Relaxed structures from a DFT study of Sc-Al divacancy in ScAl (Pm-3m)

They can include metastable forms and reference structures, such as a clean host or a free molecule. Learned potentials proposed many of the starting structures, and made any amorphous part.

A periodic cell (53 Al and 53 Sc atoms), relaxed in r2SCAN:
106
Lattice="10.111 10.111 0 10.111 0 10.111 10.111 -10.111 0" pbc="T T T"
Al 6.757 -3.363 0.023
Al 16.857 -3.37 0.028
Al 16.779 3.408 0.008
Al 10.091 6.704 0.001
Al 10.322 -9.926 0.214
Al 10.329 -6.971 0.211
Al 13.269 -6.98 0.212
Al 3.173 0.168 0.197
Sc 11.845 5.052 1.637
Sc 15.065 5.18 1.584
Sc 11.878 8.23 1.602
Sc 8.507 -5.135 1.678
Sc 15.087 -5.135 1.676
Sc 11.803 -4.943 1.678
Sc 4.972 -1.653 1.666
Sc 8.417 -1.69 1.697
Sc 15.176 -1.702 1.683
Sc 11.787 -1.63 1.694
Sc 18.609 -1.615 1.696
Sc 5.185 1.662 1.688
Sc 8.476 1.688 1.671
Sc 11.791 1.677 1.69
Sc 15.123 1.671 1.68
Sc 18.411 1.682 1.689
Sc 8.42 5.051 1.682
Al 10.337 -6.966 3.144
Al 20.459 0.186 3.133
Al 13.267 -9.926 3.159
Al 13.27 -6.971 3.152
Al 16.851 -3.384 3.337
Al 16.761 3.432 3.315
Al 16.846 6.699 3.33
Al 10.102 -3.348 3.378
Al 13.486 -3.327 3.374
Al 6.789 -0.009 3.384
Al 10.065 -0.013 3.416
Al 13.52 -0.032 3.406
Al 16.809 -0.018 3.376
Al 6.774 3.381 3.367
Al 10.104 3.408 3.377
Al 13.53 3.412 3.364
Al 10.126 6.703 3.355
Al 13.48 6.704 3.39
Sc 15.091 -8.418 4.997
Sc 11.803 -5.134 4.973
Sc 15.107 -5.117 4.996
Sc 18.582 -1.64 5.01
Sc 21.896 -1.615 4.983
Sc 11.81 1.688 5.005
Sc 18.607 1.696 4.985
Sc 18.592 4.97 5
Sc 15.128 8.474 4.995
Sc 18.515 -5.023 5.076
Sc 8.397 -1.739 5.084
Sc 11.784 -1.691 5.064
Sc 15.21 -1.723 5.08
Sc 8.401 1.713 5.08
Sc 15.195 1.693 5.057
Sc 11.799 5.051 5.061
Sc 15.188 5.079 5.086
Sc 21.903 1.682 5.18
Al 16.855 -10.1 6.737
Al 13.458 -3.364 6.724
Al 20.255 -3.384 6.741
Al 23.564 -3.37 6.735
Al 10.097 -0.009 6.693
Al 13.512 -0.03 6.698
Al 10.113 3.381 6.707
Al 13.497 3.369 6.707
Al 16.853 6.719 6.739
Al 20.262 6.698 6.746
Al 16.816 -6.707 6.776
Al 16.827 -3.398 6.764
Al 16.823 -0.004 6.769
Al 20.216 -0.017 6.782
Al 23.604 -0.023 6.776
Al 16.833 3.359 6.759
Al 20.277 3.433 6.83
Al 23.584 3.409 6.813
Sc 11.792 1.662 8.296
Sc 18.512 -1.723 8.382
Sc 21.909 -1.702 8.416
Sc 25.309 -1.726 8.394
Sc 18.535 1.694 8.397
Sc 25.294 1.681 8.409
Sc 18.506 5.079 8.404
Sc 18.595 -8.418 8.501
Sc 18.596 -5.116 8.485
Sc 21.916 -5.135 8.505
Sc 15.114 -4.953 8.478
Sc 11.815 -1.653 8.509
Sc 15.097 1.671 8.495
Sc 21.912 1.672 8.468
Sc 15.102 5.007 8.49
Sc 22.009 5.18 8.527
Sc 18.597 8.474 8.464
Sc 15.041 -1.709 8.551
Al 20.218 -3.327 10.106
Al 23.593 -3.322 10.11
Al 16.894 -0.03 10.079
Al 20.186 -0.032 10.071
Al 23.622 -0.039 10.081
Al 26.927 -0.022 10.099
Al 16.885 3.369 10.095
Al 20.228 3.412 10.062
Al 23.617 3.374 10.086

A periodic cell (53 Al and 53 Sc atoms), relaxed in r2SCAN:
106
Lattice="10.111 10.111 0 10.111 0 10.111 10.111 -10.111 0" pbc="T T T"
Al 6.735 -3.375 0.044
Al 16.843 -3.379 0.017
Al 16.858 3.363 0.05
Al 13.473 6.748 0.049
Al 10.247 -6.818 0.137
Al 3.292 0.137 0.136
Al 13.297 -6.924 0.173
Sc 18.62 1.565 1.565
Sc 11.676 8.509 1.564
Sc 8.486 -5.101 1.708
Sc 15.095 -5.126 1.684
Sc 11.799 -4.947 1.688
Sc 8.418 -1.692 1.686
Sc 11.79 -1.654 1.679
Sc 15.187 -1.685 1.7
Sc 5.008 -1.624 1.708
Sc 18.593 -1.628 1.679
Sc 5.162 1.688 1.688
Sc 8.457 1.679 1.679
Sc 11.77 1.66 1.659
Sc 15.138 1.672 1.671
Sc 11.782 5.028 1.671
Sc 8.425 5.077 1.701
Sc 15.166 5.056 1.71
Al 13.297 -9.937 3.186
Al 10.284 -6.924 3.186
Al 13.28 -6.941 3.169
Al 20.358 0.137 3.292
Al 13.458 3.348 3.347
Al 16.873 3.305 3.304
Al 13.415 6.763 3.304
Al 6.745 -3.365 3.355
Al 16.836 -3.385 3.362
Al 10.108 -3.328 3.399
Al 13.492 -3.327 3.381
Al 6.782 -0.003 3.398
Al 10.081 -0.029 3.398
Al 13.488 -0.001 3.377
Al 16.858 0.05 3.362
Al 6.783 3.381 3.381
Al 10.109 3.378 3.377
Al 10.16 6.748 3.362
Sc 15.095 -8.427 4.984
Sc 11.795 -5.126 4.984
Sc 15.105 -5.116 4.994
Sc 18.552 -1.669 5.02
Sc 21.93 -1.624 5.009
Sc 11.782 1.672 5.027
Sc 18.597 1.709 5.009
Sc 15.154 5.044 5.043
Sc 18.561 5.004 5.003
Sc 15.114 8.451 5.003
Sc 18.555 -5.038 5.072
Sc 8.4 -1.71 5.093
Sc 11.812 -1.685 5.076
Sc 15.183 -1.666 5.072
Sc 8.425 1.701 5.076
Sc 15.166 1.711 5.055
Sc 11.821 5.056 5.055
Sc 21.91 1.688 5.162
Al 16.843 -10.093 6.732
Al 16.836 -6.749 6.725
Al 10.128 -3.379 6.731
Al 13.472 -3.385 6.725
Al 16.817 -3.404 6.706
Al 20.265 -3.375 6.735
Al 23.577 -3.365 6.745
Al 10.098 -0.012 6.729
Al 16.846 0.044 6.735
Al 13.473 0.05 6.747
Al 10.16 3.363 6.747
Al 16.856 3.355 6.745
Al 16.839 6.729 6.728
Al 20.203 -0.019 6.769
Al 23.62 -0.002 6.782
Al 13.415 3.304 6.763
Al 20.219 3.399 6.782
Al 23.603 3.381 6.783
Sc 18.552 -5.09 8.441
Sc 15.183 -5.038 8.444
Sc 15.131 -1.669 8.441
Sc 18.492 -1.729 8.382
Sc 21.908 -1.692 8.418
Sc 25.315 -1.71 8.4
Sc 18.529 1.687 8.418
Sc 25.298 1.701 8.425
Sc 18.511 5.093 8.4
Sc 21.922 5.076 8.425
Sc 18.593 -8.431 8.482
Sc 21.93 -5.101 8.486
Sc 11.79 -1.628 8.482
Sc 11.675 1.565 8.509
Sc 15.12 1.709 8.486
Sc 21.901 1.679 8.457
Sc 15.114 5.004 8.45
Sc 18.611 8.501 8.5
Al 20.203 -3.341 10.092
Al 23.62 -3.328 10.108
Al 16.88 -0.019 10.092
Al 20.178 -0.043 10.067
Al 23.62 -0.029 10.081
Al 26.951 -0.012 10.098
Al 16.893 3.399 10.108
Al 20.192 3.399 10.081
Al 23.599 3.378 10.109
Al 20.209 6.73 10.098

A periodic cell (53 Al and 53 Sc atoms), relaxed in r2SCAN:
106
Lattice="10.111 10.111 0 10.111 0 10.111 10.111 -10.111 0" pbc="T T T"
Al 6.697 0.025 0.022
Al 16.894 0.025 0.022
Al 6.695 3.289 0.046
Al 16.896 3.288 0.045
Al 10.133 3.377 0.008
Al 13.458 3.377 0.008
Al 10.187 6.743 0.052
Al 13.404 6.743 0.052
Sc 11.795 8.766 1.46
Sc 4.979 -1.641 1.643
Sc 18.613 -1.641 1.643
Sc 4.731 1.555 1.554
Sc 18.86 1.555 1.554
Al 11.795 -8.404 1.707
Sc 8.421 -5.062 1.65
Sc 11.795 -5.122 1.734
Sc 15.17 -5.062 1.65
Sc 8.443 -1.661 1.668
Sc 11.796 -1.737 1.71
Sc 15.147 -1.661 1.668
Sc 8.445 1.666 1.664
Sc 11.795 1.683 1.681
Sc 15.147 1.666 1.664
Sc 11.796 5.036 1.71
Sc 8.411 5.055 1.698
Sc 15.18 5.055 1.698
Al 6.744 -3.322 3.313
Al 16.847 -3.322 3.312
Al 6.695 0.047 3.287
Al 16.896 0.047 3.288
Al 6.67 3.262 3.26
Al 16.921 3.262 3.261
Al 10.187 6.812 3.3
Al 13.404 6.812 3.3
Al 13.511 -6.746 3.362
Al 10.056 -3.394 3.389
Al 13.535 -3.394 3.389
Al 10.133 0.007 3.374
Al 13.459 0.008 3.374
Al 20.295 -0.026 3.395
Al 23.518 -0.026 3.395
Al 10.105 3.359 3.356
Al 13.486 3.359 3.355
Al 20.191 3.365 3.363
Sc 15.169 -8.459 5.046
Sc 15.258 -5.073 5.037
Sc 18.533 -5.065 5.045
Sc 11.795 1.712 5.031
Sc 18.532 1.652 5.047
Sc 21.906 1.735 4.984
Sc 15.169 5.046 5.045
Sc 18.444 5.038 5.037
Sc 11.796 -5.05 5.058
Sc 11.796 -1.726 5.053
Sc 18.512 -1.704 5.051
Sc 21.906 -1.7 5.068
Sc 8.411 -1.628 5.052
Sc 15.18 -1.629 5.052
Sc 8.412 1.7 5.052
Sc 15.179 1.7 5.052
Sc 11.795 5.057 5.055
Sc 15.19 8.407 5.051
Al 13.533 -6.722 6.714
Al 13.576 -3.398 6.712
Al 20.212 -3.366 6.744
Al 20.232 -0.003 6.719
Al 23.581 -0.002 6.719
Al 10.188 0.056 6.741
Al 13.403 0.056 6.741
Al 20.169 3.389 6.714
Al 13.49 6.745 6.744
Al 20.127 6.714 6.712
Al 16.848 -6.8 6.787
Al 16.785 -3.305 6.805
Al 16.827 0 6.795
Al 26.986 0.001 6.795
Al 10.188 3.3 6.81
Al 13.402 3.3 6.81
Al 16.854 3.312 6.788
Al 16.917 6.806 6.805
Sc 11.795 -1.771 8.338
Sc 18.512 -5.06 8.405
Sc 21.907 -5.042 8.41
Sc 18.539 -1.666 8.442
Sc 21.906 -1.694 8.415
Sc 25.274 -1.666 8.442
Sc 18.556 1.67 8.449
Sc 21.906 1.712 8.374
Sc 25.257 1.67 8.449
Sc 15.19 5.051 8.405
Sc 21.907 5.054 8.383
Sc 18.614 -8.466 8.469
Sc 15.18 -5.06 8.48
Sc 15.007 -1.577 8.531
Sc 15.088 1.645 8.469
Sc 18.522 5.052 8.48
Sc 18.695 8.534 8.531
Sc 11.796 1.462 8.766
Al 20.296 -6.713 10.086
Al 23.517 -6.714 10.086
Al 20.231 -3.39 10.105
Al 23.582 -3.39 10.105
Al 16.827 -3.315 10.106
Al 26.986 -3.315 10.106
Al 20.284 -0.005 10.106
Al 23.529 -0.004 10.106

A periodic cell (53 Al and 53 Sc atoms), relaxed in r2SCAN:
106
Lattice="10.111 10.111 0 10.111 0 10.111 10.111 -10.111 0" pbc="T T T"
Al 10.112 -3.301 0
Al 13.502 -3.306 0.022
Al 10.112 3.301 0
Al 13.503 3.306 0.021
Al 16.8 -3.463 0.099
Al 6.812 -3.449 0.077
Al 3.308 0.001 0.099
Al 6.812 3.449 0.077
Al 16.8 3.463 0.098
Al 10.353 -7.045 0.24
Al 10.352 7.046 0.24
Al 13.235 -7.061 0.256
Al 13.233 7.062 0.258
Sc 0.419 -0.001 0.417
Sc 15.021 -5.192 1.695
Sc 8.584 -5.149 1.701
Sc 11.794 -4.939 1.682
Sc 8.449 -1.666 1.693
Sc 15.177 -1.656 1.702
Sc 5.168 -1.598 1.705
Sc 11.81 -1.577 1.698
Sc 5.169 1.597 1.705
Sc 11.809 1.577 1.698
Sc 8.449 1.666 1.693
Sc 15.178 1.656 1.701
Sc 11.794 4.938 1.682
Sc 8.584 5.149 1.701
Sc 15.022 5.191 1.694
Sc 18.412 -1.622 1.75
Sc 18.412 1.623 1.75
Al 3.037 0.001 3.035
Al 10.368 -7.06 3.125
Al 13.232 -7.05 3.12
Al 13.233 7.049 3.121
Al 10.368 7.061 3.123
Al 16.782 -3.479 3.307
Al 6.817 -3.421 3.326
Al 20.322 0.001 3.308
Al 6.817 3.421 3.326
Al 16.782 3.479 3.309
Al 10.133 -3.307 3.392
Al 13.484 -3.325 3.371
Al 10.133 3.306 3.392
Al 13.484 3.324 3.371
Al 6.854 0 3.486
Al 10.021 0 3.482
Al 13.61 0 3.498
Al 16.772 0 3.533
Sc 11.807 -5.192 4.91
Sc 11.807 5.191 4.91
Sc 15.086 -8.429 4.974
Sc 15.08 -5.181 4.968
Sc 18.638 -4.968 4.97
Sc 18.582 -1.752 5.035
Sc 18.582 1.752 5.035
Sc 18.638 4.969 4.97
Sc 15.079 5.181 4.966
Sc 15.086 8.43 4.974
Sc 15.232 -1.817 5.12
Sc 11.815 -1.656 5.066
Sc 11.815 1.656 5.066
Sc 15.232 1.817 5.12
Sc 8.399 -1.773 5.153
Sc 21.928 -1.597 5.167
Sc 21.928 1.598 5.168
Sc 8.399 1.772 5.153
Al 16.855 -6.588 6.744
Al 16.858 -3.571 6.747
Al 10.211 -3.464 6.688
Al 13.421 -3.479 6.671
Al 6.747 -0.001 6.746
Al 10.048 -0.001 6.744
Al 13.647 0 6.662
Al 16.827 0 6.717
Al 10.21 3.463 6.687
Al 13.421 3.479 6.67
Al 16.856 3.571 6.746
Al 16.853 6.588 6.742
Al 20.299 -3.449 6.81
Al 23.549 -3.42 6.816
Al 20.135 0 6.828
Al 20.299 3.45 6.811
Al 23.549 3.421 6.817
Al 23.709 0 6.853
Sc 11.862 -1.622 8.299
Sc 11.862 1.622 8.299
Sc 18.471 -1.777 8.359
Sc 25.375 -1.772 8.399
Sc 21.915 -1.666 8.447
Sc 21.915 1.666 8.448
Sc 18.471 1.777 8.359
Sc 25.375 1.772 8.398
Sc 18.623 -8.375 8.511
Sc 18.635 -5.157 8.523
Sc 15.082 -4.969 8.528
Sc 15.146 -1.753 8.472
Sc 15.146 1.753 8.472
Sc 15.082 4.97 8.528
Sc 18.634 5.157 8.522
Sc 18.622 8.373 8.51
Sc 21.924 -5.149 8.582
Sc 21.924 5.149 8.583
Al 16.94 0 10.023
Al 20.118 0 10.006
Al 23.703 0 10.019
Al 26.968 0 10.047
